Relaxed structures from a DFT study of interstitial Pt inside the layer in free-standing monolayer 1T-PtS2

They can include metastable forms and reference structures, such as a clean host or a free molecule. Learned potentials proposed many of the starting structures, and made any amorphous part.

A slab (Pt26S50, charge +2, net moment 2 μB), relaxed in r2SCAN+rVV10:
76
Lattice="17.6178 0 0 -8.8089 15.2574 0 0 0 18" pbc="T T F"
S 15.694 1.324 7.521
S 8.996 12.925 7.52
S 1.772 1.023 7.632
S 12.357 1.017 7.73
S 10.532 4.054 7.721
S 14.056 4.128 7.712
S 8.777 7.094 7.721
S 12.326 7.115 7.73
S 10.603 10.107 7.711
S 3.546 10.195 7.746
S 7.059 10.194 7.731
S 1.793 13.23 7.746
S 5.367 13.27 7.708
Pt 8.629 15.15 7.69
S 5.198 0.97 7.8
S 8.789 0.991 7.759
S 3.441 4.018 7.799
S 6.978 4.029 7.765
S -0.023 4.111 7.768
S -1.748 7.146 7.782
S 1.754 7.134 7.778
S 5.253 7.118 7.76
S -3.494 10.171 7.783
S 0.025 10.186 7.779
S -5.26 13.183 7.77
S -1.755 13.209 7.779
Pt 14.174 0.065 8.949
Pt 7.143 12.244 8.95
Pt 10.592 0.012 8.984
Pt 1.668 3.016 9.048
Pt 5.226 3.018 9.031
Pt 8.776 3.037 8.986
Pt -1.812 3.141 8.999
Pt 12.31 3.067 8.957
Pt -3.538 6.13 8.999
Pt -0.001 6.131 9.04
Pt 3.504 6.092 9.014
Pt 7.019 6.082 8.986
Pt 10.547 6.089 8.965
Pt -5.269 9.128 8.998
Pt 8.811 9.127 8.958
Pt -1.736 9.169 9.032
Pt 1.792 9.177 9.013
Pt 5.307 9.167 8.985
Pt -6.994 12.116 8.999
Pt -3.499 12.191 9.041
Pt 0.034 12.221 9.013
Pt 3.584 12.241 8.968
Pt -1.782 15.246 9.015
Pt -5.364 15.195 9.052
S 10.565 2.049 10.22
S 14.071 2.076 10.228
S 8.787 5.073 10.219
S 12.305 5.087 10.215
S 3.558 8.142 10.24
S 7.058 8.125 10.221
S 10.559 8.112 10.215
S 8.834 11.148 10.229
S 1.833 11.23 10.235
S 5.371 11.242 10.2
S 0.021 14.268 10.239
S 3.612 14.289 10.199
Pt 0.188 0.104 10.306
S 3.443 1.99 10.291
S 7.018 2.028 10.253
S -1.793 5.149 10.285
S 1.751 5.065 10.267
S 5.265 5.064 10.253
S -3.515 8.142 10.267
S 0.033 8.164 10.277
S -5.245 11.128 10.286
S -1.722 11.204 10.277
S -3.547 14.241 10.269
S 7.04 14.238 10.366
S -0.182 2.329 10.474
S -6.88 13.928 10.48

A slab (Pt26S50, charge +2), relaxed in r2SCAN+rVV10:
76
Lattice="17.6178 0 0 -8.8089 15.2574 0 0 0 18" pbc="T T F"
S 15.7 1.36 7.553
S 9.025 12.918 7.559
S 1.732 1.001 7.667
S 12.368 1.017 7.737
S 10.525 4.047 7.707
S 14.036 4.151 7.7
S 8.769 7.088 7.706
S 12.324 7.113 7.72
S 10.613 10.078 7.699
S 7.065 10.199 7.736
S 5.381 13.276 7.731
S 5.198 0.964 7.784
S 8.791 0.98 7.761
S 3.435 4.019 7.785
S 6.971 4.023 7.754
S -0.035 4.135 7.771
S 1.752 7.143 7.789
S 5.246 7.121 7.761
S -1.747 7.158 7.795
S -3.483 10.163 7.793
S 0.032 10.189 7.801
S 3.552 10.204 7.761
S -5.248 13.159 7.77
S -1.747 13.203 7.787
S 1.806 13.23 7.76
Pt 8.567 15.12 7.759
Pt 10.542 6.084 8.949
Pt 10.599 0.015 8.99
Pt 14.18 0.074 8.967
Pt 1.658 3.019 9.036
Pt 5.218 3.012 9.017
Pt 8.77 3.032 8.977
Pt 12.303 3.074 8.953
Pt -1.844 3.199 9.001
Pt -3.546 6.145 9.001
Pt 3.499 6.088 9.016
Pt 7.012 6.076 8.977
Pt -5.259 9.112 9
Pt 8.815 9.114 8.952
Pt 1.8 9.181 9.029
Pt 5.313 9.169 8.991
Pt -6.963 12.059 9.001
Pt -3.491 12.183 9.049
Pt 0.042 12.225 9.027
Pt 3.594 12.245 8.989
Pt 7.154 12.238 8.97
Pt -5.368 15.183 9.035
Pt -1.787 15.242 9.014
Pt -0.003 6.143 9.052
Pt -1.73 9.173 9.053
Pt 0.243 0.141 10.242
S 7.007 2.026 10.245
S 10.56 2.055 10.217
S 14.061 2.098 10.232
S 5.26 5.053 10.246
S 8.782 5.068 10.203
S 12.296 5.094 10.208
S 3.566 8.136 10.245
S 7.061 8.114 10.216
S 10.561 8.099 10.207
S 8.848 11.122 10.232
S 5.377 11.237 10.221
S 0.021 14.277 10.244
S 3.615 14.294 10.22
S 3.43 1.98 10.273
S 1.746 5.058 10.269
S -1.802 5.179 10.303
S -3.512 8.144 10.281
S 0.042 8.169 10.298
S -5.224 11.106 10.301
S -1.714 11.21 10.296
S 1.84 11.234 10.252
S -3.556 14.239 10.266
S 7.08 14.255 10.337
S -0.216 2.341 10.446
S -6.89 13.899 10.447

A slab (Pt26S50, charge +2, net moment 4 μB), relaxed in r2SCAN+rVV10:
76
Lattice="17.6178 0 0 -8.8089 15.2574 0 0 0 18" pbc="T T F"
S 15.654 1.196 7.528
S 8.878 12.979 7.541
S 1.924 1.094 7.579
S 12.344 1.014 7.746
S 7.021 4.057 7.749
S 10.559 4.065 7.735
S 14.088 4.088 7.74
S 8.797 7.121 7.738
S 12.336 7.124 7.745
S 10.586 10.163 7.744
S 5.314 13.244 7.743
Pt 8.752 15.238 7.671
S 5.256 0.994 7.765
S 8.803 1.002 7.757
S 3.485 4.048 7.766
S -0.011 4.077 7.751
S -1.751 7.131 7.768
S 1.755 7.124 7.769
S 5.267 7.126 7.76
S -3.505 10.173 7.77
S 0.011 10.176 7.776
S 3.53 10.187 7.762
S 7.053 10.197 7.751
S -5.271 13.206 7.754
S -1.757 13.213 7.771
S 1.777 13.22 7.763
Pt 10.58 0.006 8.997
Pt 14.124 0.021 8.995
Pt 1.727 3.02 9.009
Pt 5.265 3.039 9
Pt 8.797 3.049 8.988
Pt 12.323 3.061 8.979
Pt 15.834 3.082 8.998
Pt -3.53 6.114 8.998
Pt -0.001 6.108 9.018
Pt 3.515 6.094 9.006
Pt 7.037 6.099 8.99
Pt 10.562 6.101 8.98
Pt -5.277 9.144 9.001
Pt -1.75 9.158 9.021
Pt 1.775 9.161 9.013
Pt 5.297 9.166 8.998
Pt 8.813 9.151 8.982
Pt -7.023 12.176 9
Pt -3.512 12.199 9.022
Pt 0.015 12.21 9.016
Pt 3.547 12.22 9.005
Pt 7.086 12.24 8.995
Pt -5.312 15.239 9.009
Pt -1.768 15.254 9.008
S 7.035 2.039 10.242
S 10.569 2.048 10.232
S 14.084 2.054 10.247
S 5.282 5.072 10.242
S 8.801 5.084 10.227
S 12.317 5.087 10.229
S 3.544 8.134 10.245
S 7.058 8.135 10.234
S 10.563 8.128 10.231
S 5.327 11.212 10.239
S 8.824 11.182 10.25
S 0.009 14.256 10.248
S 3.556 14.265 10.24
Pt 0.068 0.023 10.312
S 3.498 2.016 10.261
S -1.776 5.095 10.255
S 1.758 5.063 10.253
S -3.524 8.135 10.254
S 0.014 8.138 10.264
S -5.277 11.17 10.259
S -1.748 11.194 10.267
S 1.79 11.202 10.255
S -3.532 14.244 10.258
S 6.895 14.17 10.417
S -0.07 2.281 10.456
S -6.841 14.056 10.472

A slab (Pt26S50), relaxed in r2SCAN+rVV10:
76
Lattice="17.6178 0 0 -8.8089 15.2574 0 0 0 18" pbc="T T F"
S 15.702 1.357 7.522
S 9.025 12.92 7.523
S 1.711 0.987 7.646
Pt 8.564 15.116 7.614
S 12.356 1.029 7.734
S 10.52 4.053 7.731
S 14.033 4.146 7.709
S 8.77 7.083 7.731
S 12.31 7.107 7.726
S 10.607 10.079 7.708
S 3.563 10.2 7.739
S 7.069 10.186 7.735
S 1.806 13.243 7.739
S 5.398 13.287 7.725
S 5.195 0.97 7.794
S 8.789 0.998 7.761
S 3.439 4.015 7.792
S 6.972 4.025 7.778
S -0.036 4.117 7.776
S -1.756 7.149 7.775
S 1.759 7.133 7.768
S 5.26 7.113 7.761
S -3.495 10.162 7.775
S 0.03 10.189 7.762
S -5.261 13.169 7.778
S -1.752 13.215 7.769
Pt 10.601 0.014 8.986
Pt 14.205 0.079 8.956
Pt 1.64 2.997 9.037
Pt 5.209 3.007 9.035
Pt 8.769 3.034 8.999
Pt 12.306 3.073 8.966
Pt -1.83 3.173 9
Pt -3.545 6.143 8.999
Pt -0.003 6.138 9.03
Pt 3.498 6.085 9.009
Pt 7.012 6.077 8.998
Pt 10.542 6.086 8.974
Pt -5.261 9.116 8.998
Pt 8.814 9.121 8.966
Pt -1.73 9.173 9.023
Pt 1.799 9.182 8.997
Pt 5.313 9.174 8.986
Pt -6.976 12.085 8.999
Pt -3.495 12.186 9.031
Pt 0.042 12.225 8.997
Pt 3.602 12.252 8.96
Pt 7.172 12.262 8.957
Pt -5.395 15.18 9.041
Pt -1.79 15.244 9.01
S 10.563 2.044 10.227
S 14.072 2.089 10.22
S 8.781 5.07 10.234
S 12.307 5.097 10.221
S 3.552 8.146 10.234
S 7.052 8.125 10.227
S 10.568 8.109 10.221
S 8.846 11.142 10.22
S 1.84 11.234 10.217
S 5.372 11.245 10.203
S 0.022 14.261 10.235
S 3.616 14.288 10.202
S 3.413 1.973 10.271
S 7.005 2.016 10.256
S 1.743 5.073 10.26
S 5.248 5.059 10.255
S -1.795 5.181 10.289
S -3.498 8.152 10.271
S 0.042 8.176 10.264
S -5.22 11.111 10.289
S -1.708 11.205 10.265
S -3.544 14.23 10.263
S 7.101 14.272 10.35
Pt 0.249 0.141 10.387
S -0.211 2.338 10.474
S -6.889 13.901 10.478

A slab (Pt26S50, net moment 2 μB), relaxed in r2SCAN+rVV10:
76
Lattice="17.6178 0 0 -8.8089 15.2574 0 0 0 18" pbc="T T F"
S 15.678 1.319 7.559
S 8.98 12.918 7.559
S 1.8 1.04 7.654
S 12.346 1.034 7.736
S 10.528 4.058 7.737
S 14.033 4.137 7.715
S 8.778 7.089 7.737
S 12.312 7.109 7.731
S 10.599 10.085 7.715
S 3.555 10.194 7.742
S 7.067 10.176 7.737
S 1.796 13.24 7.742
S 5.37 13.273 7.734
Pt 8.617 15.146 7.69
S 5.223 0.986 7.784
S 8.793 1.006 7.76
S 3.465 4.032 7.782
S 6.991 4.037 7.773
S -0.03 4.116 7.768
S -1.759 7.147 7.77
S 1.762 7.132 7.765
S 5.267 7.114 7.759
S -3.5 10.162 7.77
S 0.024 10.187 7.759
S -5.261 13.175 7.769
S -1.752 13.219 7.765
Pt 10.593 0.013 8.989
Pt 14.169 0.058 8.974
Pt 1.677 3.019 9.024
Pt 5.23 3.021 9.028
Pt 8.777 3.039 9.002
Pt 12.308 3.072 8.974
Pt -1.828 3.17 9
Pt -3.543 6.14 8.999
Pt -0.002 6.137 9.024
Pt 3.505 6.092 9.009
Pt 7.02 6.083 9.001
Pt 10.547 6.09 8.98
Pt -5.264 9.121 8.999
Pt 8.814 9.124 8.974
Pt -1.735 9.171 9.018
Pt 1.791 9.177 8.997
Pt 5.307 9.169 8.989
Pt -6.978 12.09 9
Pt -3.496 12.188 9.024
Pt 0.034 12.222 8.997
Pt 3.581 12.24 8.97
Pt 7.134 12.242 8.975
Pt -5.358 15.202 9.025
Pt -1.782 15.248 9.01
S 10.563 2.042 10.233
S 14.072 2.085 10.23
S 8.787 5.074 10.24
S 12.311 5.098 10.229
S 3.544 8.147 10.239
S 7.049 8.128 10.233
S 10.57 8.114 10.229
S 8.841 11.145 10.231
S 1.821 11.224 10.225
S 5.346 11.229 10.215
S 0.018 14.255 10.239
S 3.588 14.274 10.215
Pt 0.195 0.113 10.31
S 3.441 1.989 10.264
S 7.015 2.021 10.257
S 1.744 5.085 10.262
S 5.257 5.066 10.256
S -1.787 5.175 10.284
S -3.5 8.151 10.268
S 0.034 8.171 10.261
S -5.222 11.123 10.284
S -1.716 11.203 10.262
S -3.535 14.227 10.263
S 7.011 14.22 10.346
S -0.168 2.341 10.44
S -6.867 13.941 10.441

A slab (Pt26S50, net moment 4 μB), relaxed in r2SCAN+rVV10:
76
Lattice="17.6178 0 0 -8.8089 15.2574 0 0 0 18" pbc="T T F"
S 1.912 1.104 7.631
S 15.648 1.209 7.573
S 8.871 12.947 7.571
S 12.324 1.027 7.739
S 10.548 4.064 7.744
S 14.059 4.1 7.719
S 8.793 7.103 7.744
S 12.321 7.113 7.731
S 10.58 10.125 7.718
S 7.051 10.159 7.738
S 5.318 13.243 7.744
Pt 8.745 15.22 7.684
S 5.269 1.011 7.777
S 8.802 1.014 7.761
S -0.004 4.089 7.762
S 3.51 4.059 7.777
S 7.022 4.055 7.77
S -1.758 7.13 7.754
S 1.764 7.126 7.763
S 5.279 7.116 7.761
S -3.513 10.17 7.753
S 0.012 10.179 7.755
S 3.536 10.179 7.752
S -5.27 13.21 7.761
S -1.756 13.223 7.763
S 1.774 13.23 7.752
Pt 10.578 0.004 8.999
Pt 14.116 0.028 8.979
Pt 5.267 3.041 9.024
Pt 8.797 3.047 9.005
Pt -1.786 3.094 8.99
Pt 1.73 3.053 9.028
Pt 12.32 3.061 8.981
Pt -3.532 6.116 8.987
Pt -0.001 6.12 9.011
Pt 3.518 6.103 9.012
Pt 7.037 6.095 9.005
Pt 10.56 6.097 8.986
Pt -5.278 9.141 8.987
Pt 8.81 9.139 8.981
Pt -1.752 9.16 9.001
Pt 1.773 9.165 9.002
Pt 5.292 9.159 8.999
Pt -7.023 12.164 8.989
Pt -3.51 12.197 9.011
Pt 0.014 12.211 9.002
Pt 3.546 12.219 8.99
Pt 7.082 12.211 8.979
Pt -5.3 15.23 9.028
Pt -1.765 15.253 9.012
S 10.571 2.039 10.241
S 14.084 2.056 10.23
S 8.803 5.083 10.245
S 12.326 5.092 10.229
S -3.516 8.142 10.246
S 7.051 8.136 10.241
S 10.572 8.129 10.229
S 1.786 11.203 10.24
S 5.308 11.205 10.234
S 8.823 11.169 10.229
S 3.548 14.252 10.234
Pt 0.112 0.065 10.334
S 3.492 2.016 10.269
S 7.039 2.028 10.26
S -1.779 5.128 10.256
S 1.753 5.101 10.264
S 5.276 5.082 10.26
S 3.53 8.146 10.251
S 0.01 8.153 10.252
S -5.258 11.153 10.255
S -1.744 11.189 10.251
S -3.515 14.226 10.264
S 0.01 14.242 10.25
S -0.079 2.331 10.429
S -6.831 14.023 10.429
S 6.934 14.175 10.361

A slab (Pt26S50, charge +1, net moment 1 μB), relaxed in r2SCAN+rVV10:
76
Lattice="17.6178 0 0 -8.8089 15.2574 0 0 0 18" pbc="T T F"
S 15.699 1.363 7.539
S 9.027 12.915 7.548
S 1.732 0.999 7.65
S 12.361 1.024 7.735
S 10.521 4.051 7.72
S 14.031 4.151 7.704
S 8.77 7.085 7.72
S 12.315 7.11 7.723
S 10.609 10.076 7.705
S 3.558 10.202 7.747
S 7.067 10.193 7.739
S 1.804 13.238 7.746
S 5.389 13.28 7.728
Pt 8.57 15.121 7.714
S 5.195 0.967 7.791
S 8.789 0.991 7.759
S 3.44 4.019 7.786
S 6.971 4.024 7.766
S -0.038 4.131 7.767
S 1.757 7.14 7.773
S 5.255 7.118 7.759
S -1.754 7.156 7.781
S -3.489 10.162 7.782
S 0.031 10.191 7.776
S -5.254 13.162 7.774
S -1.749 13.21 7.775
Pt 10.599 0.015 8.986
Pt 14.188 0.078 8.962
Pt 1.651 3.015 9.028
Pt 5.215 3.011 9.026
Pt 8.769 3.034 8.988
Pt 12.302 3.076 8.96
Pt -1.839 3.191 8.997
Pt -3.546 6.146 8.999
Pt -0.003 6.145 9.035
Pt 3.5 6.089 9.008
Pt 7.013 6.077 8.987
Pt 10.541 6.085 8.963
Pt -5.26 9.113 8.999
Pt 8.815 9.114 8.961
Pt -1.729 9.174 9.034
Pt 1.799 9.182 9.009
Pt 5.312 9.171 8.988
Pt -6.966 12.067 9.001
Pt -3.49 12.183 9.038
Pt 0.042 12.225 9.009
Pt 3.596 12.248 8.97
Pt 7.161 12.245 8.968
Pt -5.377 15.181 9.037
Pt -1.788 15.244 9.011
S 10.56 2.049 10.222
S 14.065 2.097 10.225
S 5.254 5.058 10.249
S 8.78 5.069 10.221
S 12.301 5.097 10.215
S 3.557 8.142 10.237
S 7.054 8.119 10.223
S 10.565 8.103 10.216
S 8.849 11.128 10.229
S 1.841 11.235 10.23
S 5.372 11.241 10.21
S 0.021 14.268 10.237
S 3.615 14.292 10.206
Pt 0.242 0.135 10.284
S 3.421 1.981 10.269
S 7.007 2.022 10.251
S 1.744 5.067 10.257
S -1.797 5.183 10.292
S -3.503 8.149 10.275
S 0.042 8.174 10.276
S -5.219 11.108 10.295
S -1.71 11.208 10.277
S -3.549 14.235 10.263
S 7.078 14.26 10.348
S -0.213 2.341 10.448
S -6.887 13.894 10.461

A slab (Pt26S50, charge +1, net moment 1 μB), relaxed in r2SCAN+rVV10:
76
Lattice="17.6178 0 0 -8.8089 15.2574 0 0 0 18" pbc="T T F"
S 15.529 1.027 7.549
S 2.15 1.035 7.585
S 14.024 4.05 7.622
S 12.299 7.118 7.622
S 10.555 10.193 7.616
S 8.821 13.234 7.585
Pt 0.04 0.266 7.674
S 0.016 4.039 7.665
S 10.519 4.034 7.73
S -1.746 7.128 7.655
S 1.781 7.127 7.731
S 8.764 7.127 7.693
S -3.492 10.199 7.698
S 7.032 10.259 7.731
S 12.302 0.964 7.835
S 3.517 4.03 7.795
S 7.016 4.04 7.803
S 5.269 7.139 7.762
S 0.03 10.195 7.775
S 3.532 10.216 7.796
S -5.215 13.26 7.769
S 5.284 13.276 7.833
S 5.314 0.979 7.887
S 8.806 0.983 7.87
S -1.727 13.231 7.858
S 1.778 13.229 7.877
Pt 15.804 3.066 8.875
Pt -0.005 6.089 8.921
Pt 10.547 6.111 8.913
Pt 14.069 6.106 8.863
Pt 8.807 9.183 8.913
Pt 12.324 9.154 8.874
Pt -7.029 12.224 8.906
Pt 1.73 2.997 8.999
Pt 12.303 3.058 8.968
Pt 3.52 6.097 9.001
Pt 7.036 6.115 8.993
Pt -1.755 9.142 8.95
Pt 1.777 9.151 9.009
Pt 5.306 9.191 9.002
Pt -3.503 12.184 9.032
Pt 7.106 12.307 9.001
Pt 14.103 0.025 9.093
Pt 5.276 3.041 9.08
Pt 8.794 3.051 9.05
Pt 0.019 12.19 9.088
Pt 3.55 12.219 9.089
Pt -5.247 15.22 9.125
Pt -1.746 15.237 9.137
Pt 1.766 15.25 9.126
S -1.81 5.092 10.113
S 12.322 5.12 10.142
S -3.552 8.117 10.13
S 10.568 8.153 10.124
S 14.092 2.114 10.23
S 1.731 5.06 10.205
S 8.815 5.123 10.226
S -0.01 8.096 10.198
S 3.547 8.132 10.241
S 7.082 8.167 10.207
S -5.315 11.135 10.165
S 8.856 11.213 10.168
Pt 0.214 0.166 10.321
S 3.489 2.033 10.334
S 7.046 2.051 10.345
S 10.579 2.075 10.302
S 5.281 5.105 10.27
S -1.766 11.127 10.27
S 1.79 11.154 10.308
S 5.369 11.22 10.272
S -0.178 2.377 10.41
S -3.505 14.17 10.378
S 0.015 14.211 10.378
S 3.551 14.238 10.384
S 7.052 14.259 10.415
S -6.873 13.959 10.451

A slab (Pt26S50, charge +1, net moment 3 μB), relaxed in r2SCAN+rVV10:
76
Lattice="17.6178 0 0 -8.8089 15.2574 0 0 0 18" pbc="T T F"
S 1.956 1.127 7.627
S 15.659 1.187 7.552
S 8.862 12.966 7.555
Pt 8.793 15.247 7.63
S 10.527 4.041 7.739
S 14.042 4.095 7.676
S -1.744 7.139 7.74
S 8.764 7.097 7.74
S 12.311 7.107 7.692
S 10.568 10.114 7.678
S -3.498 10.178 7.742
S 5.25 0.992 7.846
S 8.8 0.991 7.816
S 12.345 0.994 7.781
S 6.997 4.04 7.812
S 0.01 4.092 7.759
S 3.487 4.051 7.844
S 1.774 7.135 7.805
S 5.259 7.127 7.816
S 0.031 10.189 7.791
S 3.545 10.198 7.815
S 7.034 10.196 7.783
S -5.259 13.22 7.763
S -1.744 13.225 7.807
S 1.795 13.227 7.815
S 5.344 13.256 7.802
Pt 14.076 6.119 8.949
Pt 12.339 9.129 8.949
Pt 14.16 0.044 9.026
Pt 8.789 3.04 9.033
Pt 12.313 3.061 8.972
Pt 15.809 3.115 8.953
Pt -0.005 6.122 9.021
Pt 7.027 6.092 9.033
Pt 10.55 6.091 8.96
Pt 8.808 9.133 8.973
Pt -1.749 9.161 9.004
Pt 1.78 9.171 9.048
Pt 10.605 12.131 8.956
Pt -3.509 12.191 9.024
Pt 0.024 12.213 9.049
Pt 7.119 12.243 9.027
Pt 10.592 0.003 9.052
Pt 1.71 3.035 9.072
Pt 5.253 3.033 9.084
Pt 3.51 6.103 9.068
Pt 5.3 9.172 9.053
Pt 3.569 12.232 9.054
Pt -5.325 15.221 9.077
Pt -1.769 15.246 9.069
S 14.087 2.094 10.233
S -1.806 5.126 10.224
S 12.32 5.098 10.195
S -3.529 8.133 10.216
S 10.575 8.119 10.195
S -5.271 11.127 10.226
S 8.857 11.153 10.235
Pt 0.225 0.122 10.273
S 3.474 2.007 10.337
S 7.036 2.029 10.311
S 10.579 2.055 10.266
S 1.729 5.088 10.3
S 5.275 5.079 10.31
S 8.809 5.086 10.251
S -0.001 8.148 10.27
S 3.536 8.148 10.301
S 7.07 8.135 10.267
S -1.752 11.18 10.272
S 1.799 11.209 10.292
S 5.349 11.23 10.292
S -3.536 14.21 10.304
S 0.016 14.246 10.301
S 3.589 14.275 10.291
S -0.182 2.337 10.434
S -6.868 13.922 10.448
S 7.059 14.251 10.385

A slab (Pt26S50, charge +1, net moment 5 μB), relaxed in r2SCAN+rVV10:
76
Lattice="17.6178 0 0 -8.8089 15.2574 0 0 0 18" pbc="T T F"
S 1.973 1.139 7.571
S 15.647 1.139 7.573
S 8.812 12.984 7.572
Pt 0.001 0.002 7.686
S 5.291 1.015 7.748
S 12.33 1.014 7.748
S 3.523 4.074 7.749
S 7.046 4.069 7.742
S 10.573 4.069 7.742
S 14.097 4.074 7.748
S 8.81 7.123 7.742
S 7.044 10.172 7.748
S 10.577 10.171 7.749
S 8.81 1.012 7.751
S 0.001 4.074 7.757
S -1.755 7.124 7.764
S 1.758 7.124 7.764
S 5.281 7.124 7.751
S 12.339 7.124 7.751
S -3.517 10.175 7.764
S 0.001 10.172 7.769
S 3.52 10.175 7.763
S -5.279 13.221 7.754
S -1.759 13.218 7.763
S 1.762 13.218 7.763
S 5.283 13.223 7.755
Pt 3.533 0 8.999
Pt 7.05 0.001 9
Pt 10.57 0.001 9.001
Pt 14.089 0.001 9.001
Pt -1.765 3.058 9.002
Pt 1.767 3.057 9.002
Pt 5.29 3.054 8.99
Pt 8.81 3.053 8.989
Pt 12.33 3.054 8.989
Pt -3.523 6.105 9.001
Pt 0.001 6.107 9.013
Pt 3.525 6.105 9.001
Pt 7.049 6.104 8.989
Pt 10.571 6.104 8.989
Pt -5.283 9.154 9.001
Pt -1.76 9.155 9.013
Pt 1.763 9.155 9.013
Pt 5.286 9.154 9.001
Pt 8.81 9.152 8.989
Pt -7.041 12.201 9
Pt -3.519 12.205 9.012
Pt 0.002 12.206 9.013
Pt 3.522 12.205 9.011
Pt 7.046 12.202 9
S 3.53 2.036 10.245
S 7.049 2.041 10.238
S 10.571 2.041 10.238
S 14.09 2.038 10.246
S 5.292 5.084 10.238
S 8.81 5.087 10.232
S 12.328 5.084 10.238
S 7.053 8.135 10.238
S 10.567 8.135 10.238
S 8.811 11.186 10.245
Pt 0.003 0.002 10.307
S -1.766 5.088 10.253
S 1.768 5.087 10.254
S -3.528 8.135 10.251
S 0.001 8.136 10.259
S 3.53 8.135 10.251
S -5.285 11.185 10.253
S -1.762 11.19 10.259
S 1.766 11.191 10.258
S 5.288 11.186 10.252
S -3.518 14.244 10.252
S 0.001 14.247 10.251
S 3.521 14.244 10.253
S 0 2.278 10.429
S -6.836 14.121 10.428
S 6.842 14.122 10.427

A slab (Pt26S50, charge +1, net moment 1 μB), relaxed in HSE06:
76
Lattice="17.6268 0 0 -8.8134 15.2653 0 0 0 18" pbc="T T F"
S 15.701 1.367 7.558
S 9.035 12.913 7.558
S 1.719 0.992 7.677
S 10.525 4.053 7.734
S 14.039 4.153 7.723
S 8.773 7.088 7.734
S 12.322 7.114 7.74
S 10.616 10.082 7.723
S 5.386 13.286 7.748
Pt 8.557 15.117 7.722
S 5.195 0.964 7.81
S 8.795 0.988 7.78
S 12.369 1.022 7.757
S 3.434 4.018 7.808
S 6.973 4.026 7.781
S -0.039 4.134 7.795
S 1.755 7.144 7.799
S 5.253 7.123 7.779
S -1.754 7.16 7.807
S -3.49 10.166 7.808
S 0.029 10.194 7.805
S 3.556 10.207 7.773
S 7.07 10.2 7.757
S -5.253 13.165 7.797
S -1.75 13.213 7.8
S 1.804 13.241 7.773
Pt 10.603 0.014 8.988
Pt 14.188 0.082 8.959
Pt 1.65 3.02 9.038
Pt 5.217 3.012 9.022
Pt 8.773 3.036 8.983
Pt 12.306 3.079 8.957
Pt -1.844 3.195 8.999
Pt -3.549 6.148 8.999
Pt -0.005 6.148 9.041
Pt 3.5 6.091 9.01
Pt 7.016 6.08 8.983
Pt 10.546 6.088 8.957
Pt -5.263 9.117 8.999
Pt 8.819 9.118 8.957
Pt -1.731 9.177 9.042
Pt 1.799 9.186 9.015
Pt 5.314 9.175 8.988
Pt -6.969 12.07 9
Pt -3.492 12.187 9.042
Pt 0.041 12.23 9.016
Pt 7.165 12.246 8.96
Pt 3.597 12.254 8.976
Pt -5.374 15.184 9.041
Pt -1.789 15.251 9.011
S 7.01 2.025 10.225
S 10.564 2.052 10.199
S 14.067 2.1 10.202
S 1.744 5.065 10.241
S 5.258 5.059 10.225
S 8.785 5.072 10.193
S 12.304 5.099 10.191
S 3.561 8.143 10.219
S 7.059 8.122 10.199
S 10.568 8.106 10.191
S 8.852 11.132 10.203
S 1.841 11.24 10.217
S 5.381 11.248 10.19
S -3.555 14.243 10.243
S 0.019 14.278 10.219
S 3.619 14.301 10.189
Pt 0.259 0.147 10.279
S 3.428 1.981 10.251
S -1.802 5.184 10.275
S -3.508 8.151 10.258
S 0.041 8.177 10.264
S -5.225 11.112 10.276
S -1.711 11.212 10.264
S 7.096 14.274 10.321
S -0.219 2.351 10.439
S -6.887 13.896 10.442

A slab (Pt26S50, charge +1, net moment 1 μB), relaxed in HSE06:
76
Lattice="17.6268 0 0 -8.8134 15.2653 0 0 0 18" pbc="T T F"
S 2.156 1.002 7.616
S 15.514 1.029 7.556
S 14.021 4.059 7.627
S 12.305 7.124 7.63
S 10.564 10.198 7.623
S 8.836 13.265 7.598
Pt 0.029 0.292 7.687
S 0.013 4.039 7.682
S 10.517 4.036 7.735
S -1.746 7.133 7.675
S 8.763 7.133 7.698
S -3.486 10.204 7.721
S 7.033 10.279 7.75
S 3.51 4.019 7.815
S 7.014 4.038 7.816
S 1.779 7.129 7.754
S 5.264 7.144 7.779
S 0.032 10.2 7.807
S 3.531 10.224 7.822
S -5.201 13.262 7.796
S 5.316 0.97 7.913
S 8.81 0.978 7.891
S 12.307 0.96 7.857
S -1.721 13.233 7.891
S 1.779 13.232 7.91
S 5.283 13.288 7.864
Pt 15.794 3.075 8.862
Pt -0.008 6.089 8.92
Pt 10.548 6.116 8.895
Pt 14.071 6.112 8.854
Pt 8.811 9.19 8.899
Pt 12.331 9.157 8.866
Pt -7.02 12.221 8.899
Pt 1.728 2.992 8.998
Pt 8.796 3.052 9.042
Pt 12.301 3.064 8.957
Pt 3.519 6.094 8.998
Pt 7.037 6.118 8.981
Pt -1.754 9.143 8.956
Pt 1.78 9.153 9.016
Pt 5.31 9.196 8.999
Pt -3.497 12.184 9.042
Pt 7.112 12.318 9
Pt 14.095 0.031 9.099
Pt 5.278 3.038 9.077
Pt 0.023 12.193 9.103
Pt 3.554 12.226 9.099
Pt -5.234 15.216 9.136
Pt -1.743 15.242 9.145
Pt 1.765 15.257 9.132
S -1.817 5.089 10.085
S 12.321 5.126 10.107
S -3.558 8.119 10.107
S 10.57 8.156 10.088
S -5.322 11.137 10.141
S 8.867 11.219 10.134
S 14.086 2.127 10.202
S 1.726 5.049 10.181
S 5.285 5.105 10.243
S 8.817 5.128 10.19
S -0.009 8.093 10.181
S 3.555 8.131 10.218
S 7.089 8.17 10.175
S 5.386 11.229 10.248
Pt 0.242 0.169 10.311
S 3.492 2.031 10.315
S 7.051 2.054 10.323
S 10.58 2.082 10.277
S -1.763 11.126 10.263
S 1.797 11.155 10.3
S -0.208 2.367 10.379
S -6.864 13.947 10.444
S -3.495 14.172 10.371
S 0.018 14.219 10.368
S 3.55 14.248 10.374
S 7.071 14.286 10.4
